Relaxed structures from a DFT study of interstitial H near the interface of nitrided SiO2 on the polar faces of 4H-SiC

They can include metastable forms and reference structures, such as a clean host or a free molecule. Learned potentials proposed many of the starting structures, and made any amorphous part.

A periodic cell (C166H7N26O124Si244, charge -1), relaxed in HSE06:
567
Lattice="10.6704 11.089 0 -11.524 11.089 0 -0.4669 -0.38 26.8402" pbc="T T T"
C -3.519 11.783 0.566
C 7.567 11.802 0.574
C 0.212 7.947 0.706
C 1.623 13.142 0.741
C -9.488 13.156 0.712
C 2.869 18.379 0.713
C -0.212 19.04 0.701
C -0.966 2.946 0.828
C -4.756 6.521 0.771
C 6.382 6.734 0.824
C 3.31 7.294 0.757
C -1.37 14.024 0.827
Si -5.636 15.943 0.791
C 1.221 5.071 0.898
N -2.713 8.788 0.917
N 8.403 8.827 0.931
N -5.681 9.573 0.895
N 5.412 9.598 0.924
N -0.537 10.969 0.931
N 10.559 10.985 0.929
N -6.501 12.485 0.941
N -7.364 15.387 0.932
C 0.797 16.152 0.897
N -1.842 5.828 1.035
N 2.464 10.249 0.978
N -8.634 10.26 0.966
N 4.59 12.478 0.964
N -4.362 14.679 0.965
N 6.674 14.706 1.007
N 3.774 15.379 1.008
N -2.27 16.93 1.04
Si -6.063 7.863 1.306
Si -1.04 9.29 1.325
Si -3.982 10.014 1.28
Si 7.114 10.024 1.297
Si -1.781 12.224 1.335
Si 9.312 12.231 1.337
Si 1.576 19.649 1.346
Si -1.46 20.395 1.327
Si 0.775 3.342 1.44
Si -3.043 7.081 1.424
Si 5.042 7.891 1.383
Si 2.007 8.549 1.369
Si -6.943 10.78 1.383
Si 4.149 10.77 1.408
Si -9.932 11.428 1.38
Si 1.164 11.41 1.395
Si -4.82 13.018 1.368
Si 6.263 13.001 1.384
Si -7.749 13.712 1.363
Si 3.343 13.683 1.397
Si 0.354 14.42 1.449
Si -2.315 4.143 1.462
Si 2.965 5.515 1.458
Si -0.151 6.253 1.494
Si -2.739 15.229 1.456
Si 5.421 15.874 1.467
Si 2.525 16.611 1.458
Si -0.584 17.346 1.496
Si -3.463 18.208 1.46
C -6.097 7.783 3.218
C -0.967 9.245 3.234
C -3.962 10.039 3.205
C 7.137 10.042 3.22
C -1.831 12.228 3.235
C 9.265 12.23 3.237
C -5.653 15.952 3.249
C 1.576 19.596 3.244
C -1.381 20.34 3.237
C 0.754 3.341 3.308
C -2.26 4.096 3.325
C 2.893 5.571 3.319
C -0.113 6.296 3.343
C -3.114 7.064 3.298
C 4.984 7.808 3.268
C 1.994 8.508 3.262
C -6.945 10.748 3.265
C 4.143 10.748 3.29
C -9.931 11.482 3.267
C 1.159 11.474 3.28
C -4.802 12.961 3.251
C 6.291 12.954 3.271
C -7.801 13.701 3.257
C 3.292 13.69 3.289
C 0.33 14.429 3.315
C -2.679 15.188 3.317
C 5.435 15.926 3.329
C 2.464 16.662 3.321
C -0.535 17.388 3.344
C -3.52 18.169 3.321
Si 0.31 1.615 3.897
Si 2.468 3.841 3.919
Si -0.54 4.568 3.937
Si -3.534 5.337 3.94
Si 4.625 6.049 3.889
Si 1.605 6.79 3.925
Si -1.402 7.545 3.921
Si -4.393 8.309 3.874
Si 6.705 8.306 3.89
Si -7.379 9.021 3.874
Si 3.708 9.019 3.906
Si 0.725 9.744 3.896
Si -2.254 10.496 3.861
Si 8.848 10.494 3.866
Si 5.855 11.238 3.905
Si -5.239 11.253 3.886
Si -8.22 11.985 3.895
Si 2.865 11.969 3.919
Si -0.122 12.702 3.902
Si 7.988 13.449 3.91
Si -3.111 13.458 3.896
Si 5.006 14.187 3.92
Si -6.073 14.254 3.851
Si 2.032 14.927 3.934
Si -0.974 15.659 3.936
Si -3.999 16.423 3.897
Si 4.163 17.163 3.924
Si 1.172 17.887 3.924
Si -1.823 18.638 3.933
Si 0.309 20.842 3.887
C 0.306 1.615 5.789
C 2.453 3.842 5.804
C -0.543 4.576 5.815
C -3.535 5.332 5.818
C 4.583 6.075 5.799
C 1.591 6.8 5.814
C -1.407 7.545 5.806
C -4.398 8.291 5.781
C 6.701 8.293 5.794
C -7.38 9.014 5.781
C 3.708 9.019 5.805
C 0.728 9.744 5.791
C -2.257 10.488 5.766
C 8.843 10.488 5.771
C -5.242 11.237 5.787
C 5.853 11.235 5.804
C -8.226 11.975 5.79
C 2.866 11.973 5.809
C -0.122 12.704 5.793
C -3.106 13.449 5.79
C 7.99 13.447 5.8
C -6.085 14.195 5.773
C 5.011 14.19 5.807
C 2.026 14.932 5.815
C -0.967 15.667 5.815
C -3.956 16.425 5.803
C 4.159 17.161 5.809
C 1.169 17.89 5.813
C -1.824 18.638 5.815
C 0.31 20.836 5.784
Si 0.746 3.343 6.411
Si -2.258 4.091 6.413
Si 2.889 5.572 6.413
Si -0.122 6.311 6.415
Si -3.115 7.058 6.425
Si -6.098 7.794 6.422
Si 4.996 7.787 6.422
Si 2.009 8.52 6.435
Si -0.978 9.266 6.418
Si -3.966 10.01 6.407
Si 7.135 10.005 6.418
Si -6.95 10.741 6.41
Si 4.144 10.738 6.429
Si -9.932 11.47 6.399
Si 1.157 11.467 6.408
Si -1.833 12.209 6.396
Si 9.27 12.205 6.401
Si -4.818 12.967 6.404
Si 6.285 12.955 6.428
Si -7.78 13.703 6.4
Si 3.305 13.698 6.423
Si 0.312 14.433 6.416
Si -2.69 15.187 6.402
Si -5.665 15.923 6.403
Si 5.43 15.921 6.431
Si 2.455 16.661 6.423
Si -0.548 17.401 6.418
Si -3.539 18.141 6.419
Si 1.588 19.612 6.427
Si -1.397 20.356 6.42
C -1.404 1.111 8.28
C 0.74 3.344 8.294
C -2.267 4.096 8.286
C -5.246 4.828 8.319
C 2.881 5.569 8.296
C -0.131 6.315 8.293
C -3.114 7.051 8.318
C -6.102 7.784 8.314
C 4.995 7.785 8.317
C -9.087 8.518 8.325
C 2.006 8.517 8.332
C -0.976 9.267 8.312
C -3.968 10.001 8.302
C 7.131 10.002 8.312
C -6.954 10.734 8.309
C 4.143 10.735 8.324
C -9.935 11.461 8.28
C 1.16 11.46 8.288
C -1.831 12.199 8.276
C -4.815 12.96 8.301
C 6.283 12.959 8.317
C -7.785 13.7 8.285
C 3.311 13.7 8.301
C 0.313 14.432 8.298
C -2.693 15.185 8.279
C -5.672 15.917 8.305
C 2.456 16.658 8.302
C -0.555 17.404 8.294
C -3.538 18.141 8.317
C -1.4 20.357 8.313
Si -1 2.844 8.866
Si -3.962 3.599 8.94
Si 1.169 5.103 8.887
Si -1.826 5.811 8.934
Si -4.822 6.553 8.946
Si -2.683 8.779 8.938
Si -5.674 9.502 8.941
Si 5.424 9.499 8.949
Si -8.664 10.242 8.95
Si -11.636 10.99 8.934
Si -0.542 10.99 8.935
Si -3.536 11.727 8.926
Si 7.564 11.724 8.938
Si -6.522 12.464 8.929
Si 4.574 12.462 8.945
Si -9.482 13.175 8.88
Si 1.611 13.173 8.889
Si -1.43 13.934 8.863
Si -4.391 14.69 8.926
Si -7.373 15.423 8.938
Si 0.74 16.191 8.891
Si -2.254 16.899 8.93
Si -5.249 17.639 8.939
Si -3.108 19.866 8.94
Si -7.806 7.286 8.957
Si 3.292 7.284 8.956
Si 0.294 8.027 8.954
Si 2.432 10.241 8.958
Si 3.721 15.423 8.952
Si -0.131 19.117 8.952
C -1.012 2.84 10.714
C 1.166 5.113 10.749
C -9.477 13.16 10.742
C 1.621 13.16 10.749
C -1.438 13.928 10.713
C -3.957 3.603 10.834
C -1.824 5.805 10.835
C -4.821 6.549 10.842
C -2.681 8.783 10.83
C -5.682 9.486 10.841
C 5.415 9.487 10.849
C -11.633 10.996 10.839
C -0.535 10.997 10.84
C -3.534 11.726 10.824
C 7.563 11.727 10.834
C -6.53 12.458 10.825
C 4.568 12.46 10.839
C -4.384 14.691 10.823
C -7.375 15.422 10.849
C 0.741 16.201 10.752
C -2.251 16.893 10.833
C -5.248 17.637 10.837
C -3.108 19.872 10.834
C -7.817 7.275 10.864
C 3.281 7.274 10.863
C 0.279 8.022 10.861
C -8.674 10.232 10.861
C 2.424 10.233 10.868
C 3.722 15.422 10.86
C -0.147 19.11 10.861
Si 0.734 3.339 11.136
Si 0.306 14.427 11.139
Si -1.387 1.149 11.434
Si -2.23 4.068 11.438
Si -3.105 7.053 11.432
Si -3.976 10.004 11.443
Si -6.957 10.728 11.448
Si -1.815 12.237 11.431
Si -4.823 12.966 11.427
Si 6.275 12.967 11.441
Si -7.818 13.694 11.447
Si -2.659 15.156 11.431
Si -3.534 18.14 11.43
Si -5.231 4.827 11.479
Si 2.846 5.544 11.483
Si -0.12 6.28 11.486
Si -6.111 7.756 11.491
Si 4.987 7.753 11.489
Si -9.113 8.499 11.483
Si 1.985 8.498 11.482
Si -0.979 9.285 11.472
Si 7.12 10.003 11.452
Si 4.141 10.73 11.46
Si -9.935 11.487 11.494
Si 1.163 11.488 11.5
Si 3.279 13.694 11.461
Si -5.658 15.914 11.468
Si 2.418 16.634 11.489
Si -0.548 17.369 11.485
Si -1.406 20.373 11.473
C 0.732 3.331 12.86
C 0.305 14.42 12.863
C -1.371 1.174 13.334
C -3.099 7.063 13.296
C -3.986 10.01 13.327
C 7.107 10.012 13.338
C -6.963 10.709 13.336
C 4.135 10.714 13.349
C -1.798 12.263 13.331
C -4.841 12.974 13.295
C 6.256 12.977 13.31
C -3.528 18.148 13.295
C -2.195 4.053 13.358
C -5.193 4.834 13.394
C 2.822 5.503 13.421
C -0.131 6.255 13.441
C -6.131 7.723 13.414
C 4.967 7.72 13.412
C -9.135 8.485 13.37
C 1.966 8.487 13.367
C -0.986 9.317 13.381
C -7.838 13.703 13.354
C 3.259 13.705 13.37
C -2.624 15.139 13.352
C -5.621 15.92 13.383
C 2.395 16.593 13.426
C -0.56 17.341 13.438
C -1.416 20.402 13.384
C -9.938 11.505 13.48
C 1.163 11.51 13.488
Si 0.358 1.843 13.883
Si -2.692 2.36 13.924
Si 2.21 3.737 13.872
Si -0.373 4.385 13.891
Si -3.434 5.337 13.919
Si -7.419 8.983 13.925
Si 3.682 8.983 13.921
Si -2.296 10.557 13.937
Si 8.8 10.556 13.939
Si -5.269 11.248 13.919
Si 5.826 11.253 13.94
Si -0.071 12.932 13.885
Si -3.121 13.446 13.918
Si 1.781 14.827 13.879
Si -0.804 15.472 13.889
Si -3.865 16.421 13.913
Si 4.549 5.958 14.047
Si -1.422 7.589 13.954
Si -4.399 8.268 13.961
Si 6.697 8.265 13.962
Si -8.195 11.977 13.974
Si 2.905 11.98 13.999
Si -6.104 14.214 13.971
Si 4.993 14.219 13.988
Si -1.852 18.671 13.952
Si -6.548 5.962 14.054
Si 1.564 6.735 14.073
Si -10.385 9.743 14.064
Si 0.717 9.747 14.06
Si 1.133 17.82 14.077
C 0.737 3.301 15.173
C 0.304 14.391 15.175
H -4.384 8.271 15.441
H 6.711 8.262 15.443
O -3.146 5.471 15.532
O -7.625 8.937 15.548
O 3.483 8.941 15.543
O -3.582 16.543 15.528
O -2.712 2.189 15.564
O -2.55 10.738 15.573
O 8.547 10.739 15.573
O -7.895 12.05 15.593
O 3.209 12.06 15.622
O -3.145 13.274 15.557
O 4.543 5.656 15.686
N -1.599 7.795 15.668
N -5.226 11.487 15.659
N 5.868 11.503 15.683
N -6.149 14.178 15.731
N 4.942 14.193 15.75
O 4.116 16.759 15.695
N -2.031 18.862 15.666
N 0.735 9.433 15.805
N 0.298 20.51 15.811
N 1.626 6.8 15.852
N 1.191 17.877 15.857
Si -3.613 11.838 16.18
Si 7.49 11.841 16.184
Si -6.475 12.534 16.244
H 0.724 3.272 16.261
Si -8.979 8.428 16.282
Si 2.127 8.441 16.274
Si 4.623 12.556 16.285
H 0.287 14.362 16.263
Si -2.117 6.338 16.427
Si -2.552 17.407 16.425
O -0.748 5.457 16.684
Si -0.618 8.793 16.693
Si -6.521 15.56 16.719
Si 4.581 15.58 16.732
O -1.182 16.53 16.689
Si -1.056 19.856 16.693
Si 0.601 6.266 17.162
Si 0.168 17.337 17.171
O -4.973 5.168 17.704
O 0.019 7.69 17.709
O -5.426 16.245 17.713
O -3.325 17.842 17.747
O -0.41 18.762 17.717
O -2.886 6.776 17.75
O -8.528 8.406 17.811
O 2.584 8.436 17.801
O -1.283 9.726 17.834
O -3.642 11.944 17.761
O 7.484 11.934 17.764
O -6.655 12.539 17.848
O -7.618 14.971 17.803
O 3.498 15.015 17.844
O -1.763 20.761 17.83
O 4.465 12.601 17.901
Si -4.226 6.337 18.526
Si -4.67 17.419 18.523
O 1.139 5.671 18.593
O 0.702 16.724 18.599
O -5.155 7.65 18.711
O 5.934 7.653 18.698
Si -7.561 13.604 18.684
O 0.23 0.637 18.834
Si 3.569 13.669 18.758
O -0.167 11.785 18.89
O -9.052 13.034 18.905
O 2.084 13.083 18.982
Si -1.088 10.491 19.241
Si -1.541 21.532 19.228
Si -8.665 8.825 19.348
Si 2.446 8.866 19.333
O -5.091 10.31 19.304
O 5.997 10.315 19.298
O 2.054 10.432 19.346
Si -3.93 11.448 19.262
Si 7.172 11.434 19.257
O -9.076 10.388 19.362
Si -9.842 11.803 19.551
Si 1.292 11.838 19.596
Si -5.592 8.82 19.744
Si 5.509 8.819 19.74
O -2.55 10.816 19.765
O 8.534 10.779 19.781
O -3.665 5.783 19.929
O -4.112 16.892 19.936
Si 0.647 6.405 19.998
O 1.383 7.871 20.046
O -7.184 8.758 19.978
O 3.917 8.769 19.982
Si 0.225 17.423 20.027
O -0.986 6.194 20.099
O -4.155 12.778 20.141
O 6.967 12.774 20.126
O -6.881 13.733 20.122
O -1.409 17.218 20.122
O 0.971 18.889 20.078
O 4.201 13.86 20.223
O -0.39 9.841 20.591
O -0.827 20.893 20.575
Si -2.3 5.462 20.738
O -2.177 3.831 20.812
Si -2.765 16.575 20.775
O -2.737 14.949 20.93
O 6.195 8.449 21.145
O -10.128 11.945 21.149
O -4.921 8.448 21.154
O 1.037 11.934 21.204
Si -3.184 2.659 21.32
O 1.163 5.74 21.372
Si -3.733 13.745 21.381
O 0.739 16.722 21.399
Si -6.523 13.489 21.669
Si 4.706 13.676 21.744
Si -10.891 10.672 21.833
Si 0.214 10.684 21.867
O -5.156 14.339 21.928
O 6.128 14.442 21.884
O -6.102 11.99 22.144
O -2.53 6.004 22.232
O 7.656 10.319 22.208
O -3.454 10.351 22.166
O 5.024 12.142 22.175
O -2.957 17.23 22.228
O -2.47 1.776 22.477
Si 6.603 9.148 22.526
Si -4.464 9.153 22.516
O -2.977 12.878 22.522
O -7.888 13.772 22.475
O -0.561 0.044 22.793
O -9.821 9.921 22.791
O 1.234 9.885 22.844
O -0.999 11.194 22.778
O 3.569 14.189 22.751
Si 1.226 5.723 22.979
Si -2.569 11.39 23.017
Si 8.548 11.379 23.023
Si 0.848 16.823 23.006
O 1.548 4.177 23.308
O -5.713 9.737 23.347
O 5.333 9.792 23.275
O -3.711 8.075 23.397
Si -3.362 6.521 23.496
O 2.348 6.745 23.527
O 7.235 8.052 23.479
O 1.399 15.408 23.526
Si -3.816 17.614 23.525
O 1.906 17.95 23.461
Si -6.216 11.244 23.581
Si 4.866 11.304 23.552
Si 2.927 3.452 23.697
O -4.713 5.654 23.692
O -5.055 16.61 23.695
O -0.122 6.136 23.758
O -0.53 17.172 23.764
O 3.303 11.269 23.862
O 3.979 4.61 23.974
O -7.765 11.219 23.957
Si 2.754 14.713 24.034
Si -9.072 10.32 24.182
Si 2.085 10.273 24.181
O -2.906 11.052 24.578
O 8.191 11.102 24.591
O -6.53 7.284 24.676
Si -6.342 16.487 24.655
Si -5.821 5.834 24.844
O -2.478 6.47 24.826
O 4.646 6.956 24.803
Si 3.074 7.369 24.822
Si -8.125 7.476 24.801
O 2.727 8.946 24.833
O -5.356 11.941 24.78
O 5.714 11.938 24.797
O 3.753 15.741 24.783
O -2.895 17.579 24.836
O -8.597 8.991 24.938
O -8.982 13.595 24.95
Si -0.976 6.036 25.128
O -10.034 11.184 25.138
O 2.232 13.575 25.057
Si -1.399 17.108 25.132
O -0.105 2.099 25.233
O 1.16 11.141 25.189
O -0.445 13.191 25.242
O -2.841 2.368 25.374
O -3.197 13.408 25.353
O -1.087 4.45 25.49
Si -3.901 11.93 25.532
Si 7.172 11.953 25.539
O -1.513 15.522 25.49
Si 1.388 1.623 25.678
Si 1.033 12.683 25.705
Si -1.373 2.9 25.852
Si -1.751 13.961 25.85
O -6.007 15.627 25.947
O -0.728 18.217 26.148
O -5.009 5.861 26.23
O 2.532 6.703 26.2
O -0.315 7.141 26.151
O 2.125 17.764 26.154
H 0.804 4.7 26.65
H 6.031 6.63 26.614
H 0.374 15.777 26.649
